Relaxed structures from a DFT study of an extra H atom in amorphous Ta2N

They can include metastable forms, forms that only their symmetry keeps from distorting, and reference structures, such as a clean host or a free molecule. Many lattices were held, and may come from another functional. Learned potentials proposed many of the starting structures, and made any amorphous part.

A cell of the glass with one added H atom (1 H, 36 N and 72 Ta atoms), relaxed in r2SCAN:
109
Lattice="11.782 -0.0307 0.1631 -0.0304 11.4613 0.0412 0.1618 0.0413 11.2557" pbc="T T T"
Ta 4.813 3.2 0.187
Ta 1.892 2.385 0.291
Ta 5.472 0.299 0.437
Ta 1.939 6.998 0.394
Ta 10.609 2.288 0.496
Ta 3.434 9.418 0.542
Ta 0.339 4.619 0.694
Ta 6.374 9.003 0.795
Ta 9.281 9.455 0.914
N 6.196 6.657 0.963
Ta 7.551 2.509 1.067
Ta 10.886 7.255 1.414
Ta 0.641 11.273 1.52
N 5.562 1.989 1.722
Ta 3.043 4.736 1.733
Ta 9.415 4.731 1.944
Ta 9.118 0.5 2.209
Ta 3.345 0.832 2.218
Ta 4.433 7.283 2.196
N 6.282 10.576 2.182
N 11.045 1.312 2.316
N 2.817 2.79 2.334
Ta 7.764 7.055 2.285
N 2.46 10.403 2.365
N 2.474 6.583 2.536
N 9.54 8.258 2.647
Ta 5.757 5.024 2.722
Ta 1.709 8.523 2.735
N 11.171 4.109 2.84
Ta 0.829 2.712 2.873
Ta 0.567 5.848 3.216
Ta 4.586 9.873 3.285
Ta 6.153 0.904 3.352
Ta 7.717 9.759 3.493
Ta 10.913 9.454 3.627
N 8.759 5.194 3.83
Ta 7.572 3.415 4.085
N 9.428 10.85 4.074
Ta 11.096 0.742 4.305
Ta 3.581 3.182 4.255
N 5.584 3.33 4.334
Ta 9.896 6.925 4.354
N 7.861 7.72 4.41
Ta 1.605 10.62 4.369
Ta 3.132 6.191 4.505
Ta 5.796 7.655 4.623
Ta 10.256 3.907 4.804
N 0.07 2.535 4.986
Ta 3.949 0.557 5.056
Ta 8.475 0.928 5.17
N 11.387 5.781 5.339
N 10.443 8.586 5.517
Ta 7.833 5.808 5.62
Ta 1.078 4.339 5.743
Ta 0.648 7.746 5.775
N 3.217 4.494 5.918
Ta 5.336 4.901 5.889
Ta 3.429 8.98 5.943
N 4.412 6.999 6.027
Ta 1.432 1.271 6.104
Ta 6.198 10.454 6.066
Ta 5.93 1.93 6.223
N 2.514 10.919 6.341
Ta 8.422 8.455 6.447
N 8.32 10.553 6.455
Ta 10.494 10.461 6.554
Ta 8.111 3.393 6.996
Ta 10.771 2.198 7.068
Ta 10.506 5.517 7.309
N 1.22 2.888 7.369
Ta 3.079 6.083 7.424
N 2.017 8.103 7.422
N 11.835 0.333 7.556
Ta 3.408 3.031 7.585
Ta 5.768 7.611 7.59
N 4.815 9.507 7.661
Ta 4.017 0.024 7.764
Ta 1.226 10.121 7.812
N 6.174 0.375 7.887
Ta 8.334 0.574 7.896
N 7.658 8.189 8.33
Ta 8.077 6.116 8.508
H 3.068 1.361 8.726
Ta 5.552 4.852 8.697
Ta 0.473 4.061 8.83
Ta 0.688 7.153 8.812
N 7.441 4.033 9.025
Ta 6.337 2.129 9.231
Ta 3.269 8.68 9.166
Ta 9.452 8.832 9.261
Ta 9.312 2.95 9.438
N 4.413 3.289 9.395
Ta 11.225 0.428 9.495
Ta 6.17 10.282 9.484
Ta 2.865 4.825 9.946
Ta 2.619 11.432 10.194
N 0.868 5.711 10.27
Ta 10.126 5.797 10.333
N 5.182 8.625 10.292
N 10.859 7.695 10.424
Ta 8.552 0.256 10.625
N 7.945 9.603 10.616
N 10.371 10.368 10.569
Ta 4.865 6.633 10.716
Ta 0.483 9.292 10.675
N 0.665 1.08 10.866
Ta 7.308 5.016 11.067
N 3.822 1.38 11.31
N 9.174 3.936 11.353

A cell of the glass with one added H atom (1 H, 36 N and 72 Ta atoms), relaxed in r2SCAN:
109
Lattice="11.5272 -0.1312 -0.1711 -0.134 11.6302 0.1434 -0.1839 0.1497 11.1985" pbc="T T T"
N 4.249 2.06 0.051
N 0.544 0.234 0.198
Ta 10.598 3.99 0.151
Ta 1.856 1.958 0.274
Ta 11.152 6.88 0.284
Ta 6.871 7.695 0.312
N 8.532 3.657 0.547
Ta 4.432 6.338 0.573
N 5.144 4.418 0.767
N 8.995 7.448 0.777
Ta 2.236 8.352 0.78
Ta 1.824 4.986 0.921
Ta 5.798 1.006 1.014
Ta 4.768 9.915 1.025
Ta 10.647 1.232 1.143
N 0.222 8.802 1.27
H 9.405 9.752 1.458
N 2.738 10.316 1.58
Ta 8.733 5.553 1.675
Ta 3.814 3.215 1.814
N 4.055 7.942 1.895
Ta 8.37 11.352 1.899
Ta 0.681 10.729 2.054
Ta 8.169 2.555 2.332
N 10.42 3.175 2.332
Ta 8.385 8.513 2.605
Ta 5.975 4.775 2.727
Ta 3.158 0.382 2.78
N 7.051 0.87 2.803
N 2.246 4.274 2.882
Ta 0.891 2.627 3.036
Ta 3.275 6.174 3.002
Ta 0.195 5.238 3.157
Ta 5.868 7.739 3.212
Ta 0.572 7.933 3.196
Ta 3.256 9.131 3.435
Ta 6.137 10.575 3.358
N 7.998 4.476 3.488
N 11.208 9.864 3.456
Ta 5.441 1.917 3.673
Ta 10.529 0.175 4.037
N 8.527 10.506 4.035
Ta 9.733 3.506 4.45
Ta 8.145 6.37 4.483
N 3.712 1.398 4.677
Ta 3.177 3.702 4.686
N 11.341 2.004 4.818
Ta 10.02 8.97 4.865
Ta 7.701 0.792 5.034
Ta 1.222 10.109 5.063
Ta 2.07 6.532 5.211
Ta 6.758 3.663 5.329
Ta 4.957 5.864 5.312
Ta 4.284 11.008 5.27
Ta 1.737 1.226 5.374
N 6.247 7.516 5.369
N 0.493 8.101 5.353
Ta 10.78 6.208 5.541
Ta 7.284 9.303 5.694
N 3.024 9.318 5.777
N 8.445 2.66 6.061
N 4.719 4.018 6.254
Ta 0.489 3.87 6.383
Ta 4.571 1.875 6.549
N 2.467 2.886 6.574
N 9.27 9.752 6.581
Ta 10.135 1.633 6.69
Ta 4.589 8.345 6.702
N 1.038 5.954 6.937
Ta 7.176 6.524 7.088
Ta 11.201 10.639 7.102
Ta 1.571 8.143 7.315
Ta 8.991 4.47 7.371
Ta 2.896 4.81 7.46
Ta 5.773 11.015 7.53
Ta 9.423 7.959 7.599
Ta 2.665 10.835 7.596
Ta 7.303 1.833 7.805
Ta 8.564 10.948 8.04
N 0.116 2.428 8.121
Ta 5.741 4.025 8.141
N 3.369 7.373 8.224
Ta 2.161 1.737 8.327
Ta 11.216 5.985 8.398
N 9.143 1.386 8.691
Ta 6.847 8.81 8.83
N 7.108 5.335 8.93
N 1.091 11.417 8.869
Ta 5.115 6.502 9.074
N 10.288 10.389 9.204
N 9.817 4.506 9.264
Ta 11.027 0.797 9.36
Ta 4.625 1.206 9.485
Ta 0.75 3.823 9.499
Ta 3.87 9.098 9.522
Ta 0.495 9.222 9.487
N 6.628 2.766 9.608
N 10.299 7.716 9.604
Ta 8.485 6.539 9.845
Ta 2.189 6.652 9.829
Ta 3.617 4.053 10.216
Ta 6.657 11.127 10.405
N 0.394 5.641 10.545
Ta 8.27 1.969 10.601
N 5.664 9.363 10.607
Ta 9.147 9.481 10.685
Ta 2.213 11.208 10.703
Ta 6.614 4.557 10.897
N 8.73 11.566 11.101

A cell of the glass with one added H atom (1 H, 36 N and 72 Ta atoms), relaxed in r2SCAN:
109
Lattice="11.5952 0.0112 0.1437 0.0127 11.5735 0.2392 0.1393 0.2396 11.2834" pbc="T T T"
Ta 4.675 2.809 0.276
N 1.543 6.377 0.339
Ta 6.462 5.409 0.445
Ta 11.177 7.282 0.518
Ta 3.653 10.322 0.5
Ta 0.789 10.287 0.605
Ta 6.396 9.953 0.779
N 6.501 1.738 0.891
Ta 3.518 5.633 0.861
Ta 9.45 9.813 0.974
N 9.307 7.608 1.25
Ta 2.32 1.274 1.426
Ta 1.082 4.111 1.399
N 10.771 5.119 1.512
N 5.081 4.393 1.658
Ta 8.083 0.569 1.899
Ta 1.863 7.693 1.94
Ta 8.65 5.403 1.997
Ta 7.423 7.824 1.972
Ta 4.986 0.66 2.156
Ta 10.012 2.989 2.24
Ta 4.521 8.028 2.304
Ta 6.749 3.132 2.514
N 7.963 9.941 2.515
Ta 11.336 0.381 2.772
Ta 3.707 3.338 2.954
H 6.613 0.294 3.221
Ta 11.527 9.088 3.155
Ta 2.714 10.33 3.158
Ta 5.769 5.636 3.31
N 8.293 2.151 3.456
Ta 10.999 5.911 3.489
N 6.383 7.652 3.718
Ta 6.157 9.933 3.679
Ta 2.135 5.491 3.864
N 0.907 7.324 3.884
N 9.901 7.942 3.92
N 5.4 3.798 4.224
N 4.234 9.079 4.197
Ta 9.147 9.918 4.287
Ta 2.488 1.169 4.394
Ta 0.405 3.106 4.354
Ta 8.677 4 4.549
N 2.545 3.394 4.645
Ta 9.505 1.16 4.712
Ta 8.283 6.9 4.715
Ta 2.341 8.288 5.046
N 0.426 5.102 5.059
N 2.453 10.556 5.334
Ta 0.408 10.746 5.29
Ta 5.296 7.701 5.448
Ta 5.437 2.373 5.624
Ta 4.217 5.07 5.696
Ta 11.037 7.926 5.691
N 10.304 2.794 5.751
Ta 4.475 10.85 5.844
N 8.387 11.293 5.813
N 3.766 1.264 6.018
N 7.295 2.87 6.436
Ta 10.34 5.289 6.445
Ta 7.093 9.744 6.424
Ta 2.596 3.042 6.7
Ta 6.91 5.132 6.651
Ta 1.55 5.79 6.796
Ta 11.578 1.433 7.026
N 5.074 9.111 7.058
N 5.208 6.343 7.176
Ta 7.325 0.647 7.314
Ta 9.808 10.65 7.294
Ta 9.03 7.921 7.527
Ta 9.117 3.062 7.603
Ta 1.002 8.925 7.555
N 9.504 1.041 7.726
Ta 3.58 7.648 7.849
N 0.283 10.921 7.776
Ta 4.165 1.1 8.043
N 1.85 1.702 8.133
Ta 6.499 7.731 8.249
Ta 6.282 2.995 8.455
Ta 0.383 3.611 8.481
N 1.55 7.106 8.495
N 2.753 9.504 8.547
N 10.143 4.679 8.593
Ta 11.082 6.666 8.825
Ta 4.819 10.141 8.911
Ta 8.163 5.296 9.041
Ta 5.018 5.439 9.19
Ta 1.883 11.295 9.167
Ta 7.828 10.004 9.417
N 4.698 2.08 9.731
Ta 10.796 9.555 9.716
Ta 9.312 0.818 9.775
Ta 1.969 5.538 9.846
Ta 2.587 2.589 9.98
N 3.696 6.93 9.983
Ta 6.296 0.799 10.248
N 6.463 4.244 10.167
Ta 2.344 8.474 10.373
N 3.608 4.421 10.456
N 0.83 3.684 10.613
Ta 8.694 7.596 10.551
Ta 5.435 7.955 10.74
N 1.897 0.742 10.795
Ta 10.548 4.74 10.817
N 10.862 11.323 10.953
Ta 8.127 3.133 11.119
N 8.58 5.359 11.122
N 8.095 11.317 11.285
Ta 11.426 1.754 11.39
